Relaxed structures: P-4m2 AlInAs2(001) [zincblende (100)] on P42/ncm AuBr(001)

2 cells of AlInAs2(001) on 2 of AuBr(001), with [110] along [110]; the film is strained by +1.1% and +1.1% in the plane and −1.2% along its normal. The learned potential PET-MAD placed the film on the substrate, for up to three pairs of terminations. DFT then relaxed up to 6 Å on each side of the interface, with the rest of the substrate held and the rest of the film rigid, and the same atoms of each slab alone.

The strained slab of P-4m2 AlInAs2(001) [zincblende (100)] alone (8 Al, 16 As and 8 In atoms), relaxed in r2SCAN+rVV10:
32
Lattice="4.1836 4.1836 0 -4.1836 4.1836 0 0 0 34.56" pbc="T T F"
In -4.174 4.183 6.822
As 0.01 2.458 7.099
As 0.01 5.907 7.099
Al -2.082 2.093 8.516
Al -2.082 6.276 8.516
As -2.092 4.184 9.87
As 2.111 4.184 9.869
In -4.174 4.183 11.448
In 0.01 4.183 11.448
As 0.01 2.091 13.03
As 0.01 6.275 13.03
Al -2.082 2.091 14.362
Al -2.082 6.275 14.362
As -2.082 4.183 15.694
As 2.102 4.183 15.694
In -4.174 4.183 17.276
In 0.01 4.183 17.276
As 0.01 2.091 18.858
As 0.01 6.275 18.858
Al -2.082 2.091 20.191
Al -2.082 6.275 20.191
As -2.082 4.183 21.523
As 2.102 4.183 21.523
In -4.174 4.183 23.105
In 0.01 4.183 23.105
As 0.013 2.107 24.685
As 0.012 6.26 24.685
Al -2.079 2.096 26.039
Al -2.079 6.279 26.04
As -2.458 4.188 27.448
As 2.483 4.188 27.453
In 0.012 4.177 27.645
